Relaxed crystal structures

Fe3CoB2 (Fmm2), relaxed in r2SCAN+rVV10:
{"group": "Fmm2", "cell": {"a": 4.181, "b": 7.16, "c": 7.16}, "sites": [["Co", "4a", 0, 0, 0.166], ["Fe", "4a", 0, 0, 0.8333], ["Fe", "8c", 0, 0.334, -0.0045], ["B", "8b", 0.25, 0.25, 0.2452]]}

YFe3Co2 (P6/mmm), relaxed in r2SCAN+rVV10:
{"group": "P6/mmm", "cell": {"a": 5.037, "c": 3.92}, "sites": [["Y", "1a", 0, 0, 0], ["Co", "2c", "1/3", "2/3", 0], ["Fe", "3g", 0.5, 0, 0.5]]}

Fe3Co2Ni (P-3m1), relaxed in r2SCAN+rVV10:
{"group": "P-3m1", "cell": {"a": 4.004, "c": 4.898}, "sites": [["Ni", "1a", 0, 0, 0], ["Fe", "1b", 0, 0, 0.5], ["Fe", "2d", "1/3", "2/3", 0.1714], ["Co", "2d", "1/3", "2/3", 0.6705]]}

Zr2Fe3Co (R-3m), relaxed in r2SCAN+rVV10:
{"group": "R-3m", "cell": {"a": 5, "c": 12.153}, "sites": [["Co", "3a", 0, 0, 0], ["Fe", "9d", 0.5, 0, 0.5], ["Zr", "6c", 0, 0, 0.3747]]}

ThFe3Co2 (P6/mmm), relaxed in r2SCAN+rVV10:
{"group": "P6/mmm", "cell": {"a": 5.107, "c": 3.949}, "sites": [["Th", "1a", 0, 0, 0], ["Co", "2c", "1/3", "2/3", 0], ["Fe", "3g", 0.5, 0, 0.5]]}

Fe3CoGe2 (P3m1), relaxed in r2SCAN+rVV10:
{"group": "P3m1", "cell": {"a": 4.076, "c": 5.007}, "sites": [["Fe", "1a", 0, 0, 0], ["Fe", "1a", 0, 0, 0.4922], ["Fe", "1b", "1/3", "2/3", 0.2], ["Co", "1c", "2/3", "1/3", 0.8092], ["Ge", "1b", "1/3", "2/3", 0.7076], ["Ge", "1c", "2/3", "1/3", 0.2969]]}

Fe3Co2Rh (P-3m1), relaxed in r2SCAN+rVV10:
{"group": "P-3m1", "cell": {"a": 4.08, "c": 5.017}, "sites": [["Rh", "1a", 0, 0, 0], ["Fe", "1b", 0, 0, 0.5], ["Fe", "2d", "1/3", "2/3", 0.1805], ["Co", "2d", "1/3", "2/3", 0.667]]}

Fe3Co2Ir (P-3m1), relaxed in r2SCAN+rVV10:
{"group": "P-3m1", "cell": {"a": 4.094, "c": 5.031}, "sites": [["Ir", "1a", 0, 0, 0], ["Fe", "1b", 0, 0, 0.5], ["Fe", "2d", "1/3", "2/3", 0.1818], ["Co", "2d", "1/3", "2/3", 0.6681]]}

Fe3CoRh2 (P-3m1), relaxed in r2SCAN+rVV10:
{"group": "P-3m1", "cell": {"a": 4.152, "c": 5.098}, "sites": [["Co", "1a", 0, 0, 0], ["Fe", "1b", 0, 0, 0.5], ["Fe", "2d", "1/3", "2/3", 0.1559], ["Rh", "2d", "1/3", "2/3", 0.6662]]}

Fe3Co2Rh (P4/mmm), relaxed in r2SCAN+rVV10:
{"group": "P4/mmm", "cell": {"a": 2.878, "c": 8.685}, "sites": [["Rh", "1a", 0, 0, 0], ["Fe", "2h", 0.5, 0.5, 0.1805], ["Co", "2g", 0, 0, 0.3382], ["Fe", "1d", 0.5, 0.5, 0.5]]}

Fe3Co2Rh (P4/mmm), relaxed in r2SCAN+rVV10:
{"group": "P4/mmm", "cell": {"a": 2.873, "c": 17.427}, "sites": [["Fe", "1c", 0.5, 0.5, 0], ["Rh", "2g", 0, 0, 0.0905], ["Fe", "2h", 0.5, 0.5, 0.1804], ["Co", "2g", 0, 0, 0.2591], ["Fe", "2h", 0.5, 0.5, 0.3402], ["Co", "2g", 0, 0, 0.4199], ["Fe", "1d", 0.5, 0.5, 0.5]]}
